Relaxed surfaces of Sc3Fe7B2 (R-3m)

Miller indices refer to the conventional cell with roughly a = 5.0 Å, c = 21.1 Å. A slab's termination, or an adsorbate's site, needn't be the most stable one. Unless it was free, the lattice is the bulk crystal's, which may come from another functional.

A (0001) slab (8 B, 28 Fe and 12 Sc atoms, net moment 54 μB), relaxed in r2SCAN:
48
Lattice="4.986 0 0 0 8.636 0 0 0 29.0568" pbc="T T F"
Fe 0 8.619 7.595
Sc 2.493 1.475 8.006
Sc 0 5.723 8.03
Fe 0 1.458 9.431
Fe 1.25 7.904 9.445
Fe 3.736 7.904 9.445
Fe 1.248 3.611 9.469
Fe 3.738 3.611 9.469
Fe 2.493 5.741 9.463
B 0 0.008 10.993
Sc 2.493 1.444 10.982
B 0 2.864 10.978
B 2.493 4.319 11.007
Sc 0 5.743 10.987
B 2.493 7.208 10.961
Fe 0 1.435 12.507
Fe 1.246 3.594 12.496
Fe 3.74 3.594 12.496
Fe 2.493 5.766 12.491
Fe 1.248 7.919 12.499
Fe 3.738 7.919 12.499
Sc 2.493 1.439 14.028
Sc 0 5.757 14.03
Fe 0 2.882 14.526
Fe 2.493 7.193 14.531
Sc 0 0 15.029
Sc 2.493 4.318 15.027
Fe 2.493 0.004 16.55
Fe 1.245 2.157 16.558
Fe 3.741 2.157 16.558
Fe 0 4.309 16.566
Fe 1.247 6.482 16.561
Fe 3.739 6.482 16.561
B 2.493 1.431 18.064
B 0 2.867 18.096
Sc 2.493 4.332 18.069
B 0 5.756 18.05
B 2.493 7.211 18.079
Sc 0 8.631 18.075
Fe 1.243 2.172 19.612
Fe 3.743 2.172 19.612
Fe 0 4.334 19.594
Fe 1.245 6.464 19.588
Fe 3.741 6.464 19.588
Fe 2.493 8.617 19.626
Sc 2.493 4.353 21.027
Sc 0 8.6 21.051
Fe 2.493 1.457 21.462

A (0001) slab (4 B, 14 Fe and 6 Sc atoms, net moment 27.2 μB), relaxed in r2SCAN with the first 9 atoms held:
24
Lattice="4.986 0 0 -2.493 4.318 0 0 0 28.5549" pbc="T T F"
Fe 0 1.439 12.501
Fe -1.247 3.598 12.501
Fe 1.247 3.598 12.501
Sc 2.493 1.439 14.027
Fe 0 2.879 14.528
Sc 0 0 15.03
Fe 2.493 0 16.556
Fe -1.247 2.159 16.556
Fe 1.247 2.159 16.556
Fe 0 0 7.592
Sc 2.493 1.439 7.973
Fe 0 1.446 9.441
Fe -1.241 3.595 9.441
Fe 1.241 3.595 9.441
B 0 0 10.995
Sc 2.493 1.439 10.983
B 0 2.879 10.953
Sc 0 0 18.065
B 2.493 1.439 18.054
B 0 2.879 18.066
Fe 2.493 0 19.593
Fe -1.247 2.159 19.593
Fe 1.247 2.159 19.593
Sc 0 0 20.989

A (10-11) slab (12 B, 42 Fe and 18 Sc atoms, net moment 83.3 μB), relaxed in r2SCAN:
72
Lattice="7.6414 0 0 3.2534 9.4264 0 0 0 27.5943" pbc="T T F"
Fe 7.02 2.748 7.843
Fe 8.731 7.639 7.828
Sc 3.441 9.361 7.761
Sc 4.759 0.99 8.047
Sc 6.398 5.708 8.08
B 1.114 2.148 8.763
B 2.814 7.047 8.75
Fe 2.243 0.555 9.339
Fe 2.931 2.927 9.261
Fe 3.77 5.317 9.252
Fe 4.683 7.596 9.332
Fe 5.401 3.422 9.537
Fe 7.066 8.101 9.548
Fe 7.016 1.525 9.846
Fe 7.935 3.857 9.761
Fe 8.758 6.212 9.759
Fe 9.467 8.606 9.848
B 2.175 4.53 10.302
B 3.782 9.241 10.295
Sc 4.423 1.113 11.07
Sc 6.07 5.816 11.062
Fe 3.861 3.945 11.376
Fe 5.486 8.652 11.416
Sc 1.615 2.069 11.68
Sc 3.255 6.8 11.674
Fe 7.051 0.201 11.984
Fe 8.676 4.922 11.965
Sc 6.451 3.051 12.266
Sc 8.08 7.759 12.276
B 2.725 4.338 13.068
B 4.351 9.043 13.102
Fe 3.033 0.273 13.505
Fe 3.842 2.632 13.495
Fe 4.652 4.991 13.504
Fe 5.467 7.338 13.514
Fe 5.447 0.757 13.797
Fe 7.074 5.47 13.797
Fe 7.862 1.241 14.09
Fe 8.681 3.603 14.081
Fe 9.496 5.95 14.09
Fe 10.306 8.308 14.1
B 2.156 1.898 14.492
B 3.782 6.603 14.526
Sc 6.068 3.182 15.318
Sc 7.698 7.89 15.328
Fe 3.844 1.313 15.611
Fe 5.472 6.019 15.63
Sc 3.252 4.141 15.92
Sc 4.892 8.872 15.914
Fe 1.021 2.288 16.178
Fe 2.646 6.996 16.218
Sc 6.472 0.401 16.524
Sc 8.079 5.125 16.533
B 2.725 1.7 17.3
B 4.332 6.41 17.292
Fe 4.681 2.335 17.746
Fe 7.132 9.416 17.748
Fe 5.391 4.728 17.836
Fe 6.213 7.084 17.833
Fe 7.082 2.84 18.046
Fe 8.747 7.519 18.057
Fe 1.01 0.959 18.255
Fe 1.823 3.345 18.262
Fe 2.737 5.624 18.342
Fe 3.575 8.013 18.333
B 3.693 3.894 18.844
B 5.393 8.793 18.831
Sc 6.136 0.524 19.548
Sc 7.75 5.233 19.515
Sc 3.066 1.58 19.833
Fe 5.417 3.302 19.766
Fe 7.128 8.193 19.751

A (01-15) slab (16 B, 56 Fe and 24 Sc atoms, net moment 108.7 μB), relaxed in r2SCAN:
96
Lattice="9.972 0 0 2.493 10.0944 0 0 0 27.0116" pbc="T T F"
Sc 2.492 9.646 7.605
Fe 3.777 7.406 8.04
Fe 11.182 7.405 8.039
Fe 6.188 7.629 8.003
Fe 8.767 7.627 8.002
Sc 4.995 4.951 8.231
Sc 9.965 4.958 8.228
B 4.882 9.126 8.404
B 10.074 9.12 8.409
Fe 7.531 1.077 8.542
Fe 2.441 1.08 8.552
Fe 2.499 3.519 9.046
Fe 7.473 3.508 9.035
Fe 7.479 5.946 9.33
Fe 2.494 5.923 9.442
B 7.478 8.005 9.522
Sc 4.983 2.086 9.554
Sc 9.975 2.118 9.627
B 2.493 8.012 9.555
Fe 6.227 9.594 9.935
Fe 8.729 9.595 9.936
Fe 3.732 9.636 10.061
Fe 11.226 9.638 10.062
Sc 4.988 6.988 10.519
Sc 9.97 6.997 10.511
Fe 1.229 4.403 10.904
Fe 3.764 4.389 10.897
Fe 6.222 4.41 10.878
Fe 8.729 4.424 10.883
Sc 2.501 1.805 11.342
Sc 7.471 1.812 11.334
B 2.504 5.969 11.534
B 7.47 6.019 11.468
Fe 2.497 8.074 11.599
Fe 7.475 8.104 11.582
Fe 4.983 0.43 11.967
Fe 9.975 0.435 12.014
Fe 4.989 2.869 12.418
Fe 9.97 2.883 12.44
B 4.995 4.951 12.477
B 9.962 4.956 12.47
Sc 4.991 9.148 12.644
Sc 9.967 9.152 12.639
Fe 3.745 6.536 13.096
Fe 6.236 6.539 13.077
Fe 8.717 6.532 13.064
Fe 11.219 6.528 13.08
Sc 2.509 3.936 13.508
Sc 7.463 3.938 13.504
Fe 1.255 1.343 13.948
Fe 3.736 1.335 13.934
Fe 6.228 1.338 13.916
Fe 8.725 1.347 13.931
Sc 2.498 8.817 14.372
Sc 7.474 8.821 14.368
B 4.977 2.924 14.534
B 9.982 2.919 14.542
Fe 4.983 5.005 14.594
Fe 9.975 4.992 14.572
Fe 4.989 7.444 15.045
Fe 9.969 7.439 14.998
Fe 4.99 9.865 15.43
Fe 9.968 9.895 15.412
B 2.502 1.855 15.544
B 7.468 1.906 15.477
Sc 2.501 6.063 15.678
Sc 7.471 6.069 15.67
Fe 1.243 3.451 16.129
Fe 3.75 3.465 16.134
Fe 6.208 3.486 16.114
Fe 8.743 3.472 16.108
Sc 4.984 0.887 16.492
Sc 9.974 0.877 16.501
Fe 8.733 8.334 16.95
Fe 11.211 8.332 16.95
Fe 3.736 8.374 17.076
Fe 6.238 8.375 17.076
Sc 9.969 5.757 17.385
Sc 4.989 5.789 17.457
B 4.987 9.964 17.49
B 9.972 9.957 17.457
Fe 7.478 1.951 17.569
Fe 2.493 1.929 17.682
Fe 2.499 4.367 17.976
Fe 7.473 4.356 17.966
Fe 2.441 6.797 18.47
Fe 7.531 6.795 18.46
B 2.391 8.849 18.602
B 7.583 8.843 18.608
Sc 4.977 2.924 18.78
Sc 9.979 2.917 18.783
Fe 1.205 0.248 19.01
Fe 3.785 0.246 19.009
Fe 6.195 0.468 18.971
Fe 8.762 0.47 18.973
Sc 9.973 8.324 19.407

A (11-26) slab (12 B, 42 Fe and 18 Sc atoms, net moment 83.5 μB), relaxed in r2SCAN:
72
Lattice="8.636 0 0 2.8787 8.6582 0 0 0 26.8315" pbc="T T F"
Fe 7.187 4.74 7.58
Sc 4.262 1.064 7.963
B 8.763 5.798 8.242
Fe 5.03 7.781 8.239
Fe 9.343 7.768 8.243
B 5.612 5.794 8.259
Fe 1.477 1.485 8.386
Sc 2.881 5.567 8.426
Sc 7.24 1.927 8.541
Fe 5.091 3.809 8.541
Fe 9.306 3.865 8.594
Fe 7.184 6.962 9.04
Fe 2.89 3.074 9.463
Sc 2.878 8.262 10.089
Fe 5.016 6.3 10.192
Fe 9.371 6.304 10.196
Fe 5.757 0.04 10.322
B 4.289 4.33 10.366
Sc 7.181 4.306 10.448
B 1.472 4.356 10.401
Fe 5.044 2.381 10.482
Fe 9.337 2.368 10.509
Sc 2.89 0.435 10.633
Fe 2.877 5.611 11.26
Fe 7.192 1.661 11.518
Sc 7.196 6.837 12.092
Fe 5.035 4.883 12.256
Fe 9.353 4.882 12.257
Sc 2.884 2.934 12.364
B 5.756 2.937 12.392
B 8.624 2.914 12.376
Fe 4.327 7.25 12.402
Fe 5.036 0.968 12.539
Fe 0.721 0.978 12.559
Sc 10.07 7.657 12.689
Fe 7.193 4.153 13.285
Fe 2.883 0.242 13.546
Sc 2.884 5.397 14.142
Fe 5.039 3.428 14.292
Fe 9.354 3.418 14.272
B 4.319 1.458 14.439
Fe 8.627 5.804 14.43
B 1.452 1.482 14.455
Sc 7.191 1.461 14.467
Fe 3.601 8.171 14.575
Fe 7.919 8.171 14.575
Sc 5.758 6.216 14.74
Fe 2.883 2.734 15.313
Fe 10.077 7.443 15.571
Sc 7.185 3.961 16.198
Fe 0.739 2.028 16.322
Fe 5.031 2.014 16.349
B 8.603 0.04 16.43
Sc 2.894 0.089 16.383
B 5.787 0.066 16.465
Fe 4.318 4.356 16.51
Fe 3.583 6.75 16.635
Fe 7.938 6.754 16.639
Sc 10.077 4.792 16.743
Fe 7.185 1.321 17.368
Fe 5.77 6.091 17.791
Fe 0.77 0.531 18.237
Fe 4.984 0.587 18.29
Sc 2.836 2.469 18.29
Fe 8.598 2.911 18.445
Sc 10.073 7.487 18.405
Fe 3.611 5.285 18.589
Fe 7.924 5.273 18.593
B 4.191 7.256 18.589
B 7.342 7.26 18.572
Sc 5.813 3.332 18.869
Fe 5.767 8.314 19.252

A (10-14) slab (8 B, 28 Fe and 12 Sc atoms, net moment 52.8 μB), relaxed in r2SCAN:
48
Lattice="4.986 0 0 0 9.1242 0 0 0 27.8162" pbc="T T F"
Sc 0 4.977 7.52
B 0 9.117 7.814
Fe 0 1.982 8.054
Fe 1.235 7.503 8.216
Fe 3.751 7.503 8.216
Sc 2.493 1 8.784
Fe 2.493 5.524 8.907
Fe 1.244 3.48 9.574
Fe 3.742 3.48 9.574
Fe 0 8.918 9.834
B 0 1.867 10.035
Sc 0 6.031 10.334
Sc 2.493 7.743 10.802
B 2.493 2.75 11.102
Fe 2.493 4.849 11.273
Fe 1.255 1.132 11.517
Fe 3.731 1.132 11.517
Sc 0 3.659 12.217
Fe 0 8.234 12.24
Fe 1.243 6.209 12.966
Fe 3.743 6.209 12.966
Fe 2.493 2.502 13.17
B 2.493 4.592 13.323
Sc 2.493 8.76 13.668
Sc 0 1.315 14.149
B 0 5.483 14.493
Fe 0 7.572 14.647
Fe 1.25 3.866 14.85
Fe 3.736 3.866 14.85
Fe 2.493 1.841 15.576
Sc 2.493 6.416 15.6
Fe 1.238 8.942 16.299
Fe 3.748 8.942 16.299
Fe 0 5.226 16.544
B 0 7.324 16.714
Sc 0 2.331 17.014
Sc 2.493 4.044 17.482
B 2.493 8.208 17.781
Fe 2.493 1.157 17.983
Fe 1.249 6.595 18.243
Fe 3.737 6.595 18.243
Fe 0 4.55 18.909
Sc 0 9.074 19.032
Fe 1.258 2.572 19.6
Fe 3.728 2.572 19.6
Fe 2.493 8.092 19.763
B 2.493 0.958 20.002
Sc 2.493 5.097 20.297

A (02-21) slab (10 B, 35 Fe and 15 Sc atoms, net moment 68.9 μB), relaxed in r2SCAN with the first 20 atoms held:
60
Lattice="4.986 0 0 -2.493 14.2298 0 0 0 25.2801" pbc="T T F"
Sc 0 13.793 10.672
Fe 0 1.067 10.825
Fe -1.246 8.182 10.825
Fe 1.246 8.182 10.825
Sc 2.493 2.585 10.979
B 2.493 6.59 11.386
Fe 2.493 10.126 11.746
B 2.493 13.663 12.105
Sc 0 3.438 12.513
Fe 2.493 4.956 12.667
Fe -1.246 12.071 12.667
Fe 1.246 12.071 12.667
Sc 0 6.46 12.82
Fe 1.246 0.849 12.973
Fe 3.74 0.849 12.973
Fe 2.493 7.963 12.973
Sc 0 9.481 13.127
B 0 13.486 13.534
Fe 2.493 2.793 13.894
B 2.493 6.33 14.253
Fe 0 10.662 7.545
B 0 14.081 7.927
Sc 2.493 3.709 8.125
Fe 0 5.28 8.409
Fe -1.238 12.582 8.389
Fe 1.238 12.582 8.389
Fe 1.246 1.211 8.679
Fe 3.74 1.211 8.679
Sc 2.493 6.854 8.686
Fe 0 8.539 8.705
Sc 2.493 9.993 8.774
B 2.493 13.911 9.282
Fe 0 3.181 9.589
B 0 6.799 9.817
Sc 0 10.787 10.366
Fe 1.244 5.153 10.492
Fe 3.742 5.153 10.492
Fe 2.493 12.276 10.532
Sc 2.493 10.341 14.673
Fe 1.245 4.716 14.842
Fe 3.741 4.716 14.842
Fe 0 11.804 14.764
Sc 2.493 13.359 14.92
Fe 2.493 0.657 15.131
Fe -1.249 7.779 15.135
Fe 1.249 7.779 15.135
Sc 0 2.135 15.27
B 0 6.15 15.763
Fe 0 9.721 16.054
B 0 13.183 16.293
Sc 2.493 2.903 16.924
Fe 0 4.437 16.908
Sc 2.493 6.07 16.916
Fe -1.235 11.703 16.941
Fe 1.235 11.703 16.941
Fe 1.249 0.28 17.228
Fe 3.737 0.28 17.228
Fe 0 7.628 17.216
Sc 2.493 9.219 17.513
B 2.493 13.012 17.718

A (01-18) slab (10 B, 35 Fe and 15 Sc atoms, net moment 67.2 μB), relaxed in r2SCAN:
60
Lattice="4.986 0 0 0 13.5164 0 0 0 25.8925" pbc="T T F"
Fe 0 9.249 7.553
Sc 2.493 13.252 7.978
B 2.493 5.812 8.064
Sc 0 4.973 8.197
Fe 0 11.523 8.408
Fe 1.266 2.379 8.546
Fe 3.72 2.379 8.546
Fe 1.247 7.466 8.632
Fe 3.739 7.466 8.632
B 2.493 4.14 8.701
Sc 2.493 10.083 8.701
Fe 0 0.291 9.149
Fe 2.493 5.777 9.969
B 0 2.024 10.195
Sc 0 9.481 10.384
Fe 1.238 12.123 10.445
Fe 3.748 12.123 10.445
Sc 2.493 1.129 10.721
Fe 1.238 3.778 10.663
Fe 3.748 3.778 10.663
Fe 2.493 8.045 10.757
Sc 0 6.48 10.998
B 0 0.291 11.239
Fe 2.493 10.326 11.691
B 2.493 12.345 12.124
Fe 0 2.133 12.158
Sc 2.493 5.847 12.667
Fe 1.23 8.494 12.834
Fe 3.756 8.494 12.834
Fe 0 4.363 12.946
Sc 0 11.121 12.946
Fe 1.23 0.231 13.059
Fe 3.756 0.231 13.059
Sc 2.493 2.878 13.226
Fe 0 6.592 13.734
B 2.493 9.897 13.769
Fe 2.493 11.915 14.202
B 0 8.434 14.653
Sc 0 2.246 14.894
Fe 2.493 0.68 15.136
Fe 1.238 4.947 15.23
Fe 3.748 4.947 15.23
Sc 2.493 7.596 15.171
Fe 1.238 10.118 15.448
Fe 3.748 10.118 15.448
Sc 0 12.76 15.508
B 0 6.701 15.697
Fe 2.493 2.948 15.924
Fe 0 8.434 16.744
B 2.493 4.585 17.192
Sc 2.493 12.158 17.191
Fe 1.247 1.259 17.261
Fe 3.739 1.259 17.261
Fe 1.266 6.346 17.346
Fe 3.72 6.346 17.346
Fe 0 10.718 17.485
Sc 0 3.752 17.695
B 2.493 2.913 17.828
Sc 2.493 8.99 17.915
Fe 0 12.992 18.34

A (11-20) slab (10 B, 35 Fe and 15 Sc atoms, net moment 67.4 μB), relaxed in r2SCAN with the first 24 atoms held:
60
Lattice="7.6414 0 0 -3.2534 7.9998 0 0 0 26.1187" pbc="T T F"
Fe 5.428 1.431 11.189
Fe 0.587 2.569 11.19
Fe 3.801 5.431 11.19
Fe -1.04 6.569 11.189
Fe 3.821 0 12.436
Fe 1.4 0.57 12.436
B -0.528 1.339 12.436
Sc 3.201 2.856 12.436
Sc -1.627 4 12.436
Sc 1.187 5.144 12.436
B 4.916 6.661 12.436
Fe 2.988 7.43 12.436
Fe 5.428 1.431 13.683
Fe 0.587 2.569 13.682
Fe 3.801 5.431 13.682
Fe -1.04 6.569 13.683
Sc 0 0 14.929
Sc 2.814 1.144 14.929
B 6.542 2.661 14.929
Fe 4.615 3.43 14.929
Fe 2.194 4 14.929
Fe -0.227 4.569 14.929
B -2.154 5.339 14.929
Sc 1.574 6.856 14.929
Fe 1.294 0.517 7.485
Sc 3.136 2.745 7.522
Sc 1.252 5.254 7.522
Fe 3.094 7.483 7.485
Fe 3.821 0 7.578
B -0.538 1.351 7.6
B 4.926 6.649 7.6
Sc -1.627 4 7.751
Fe 5.382 1.454 8.673
Fe 0.589 2.612 8.652
Fe 3.799 5.388 8.652
Fe -0.994 6.546 8.673
Sc 0 0 9.911
B 6.55 2.657 9.913
Fe 2.194 4 9.914
B -2.162 5.343 9.913
Sc 2.794 1.126 9.962
Fe 4.576 3.412 9.955
Fe -0.188 4.588 9.955
Sc 1.594 6.874 9.962
Fe 5.377 1.425 16.176
Fe 0.615 2.605 16.204
Fe 3.773 5.395 16.204
Fe -0.989 6.574 16.176
Sc -1.627 4 17.258
Fe 3.821 0 17.408
B -0.566 1.397 17.396
B 4.954 6.603 17.396
Fe 1.316 0.536 17.455
Sc 3.163 2.787 17.473
Sc 1.225 5.213 17.473
Fe 3.072 7.463 17.455
Fe 5.445 1.423 18.626
Fe 0.497 2.616 18.613
Fe 3.891 5.383 18.613
Fe -1.057 6.577 18.626
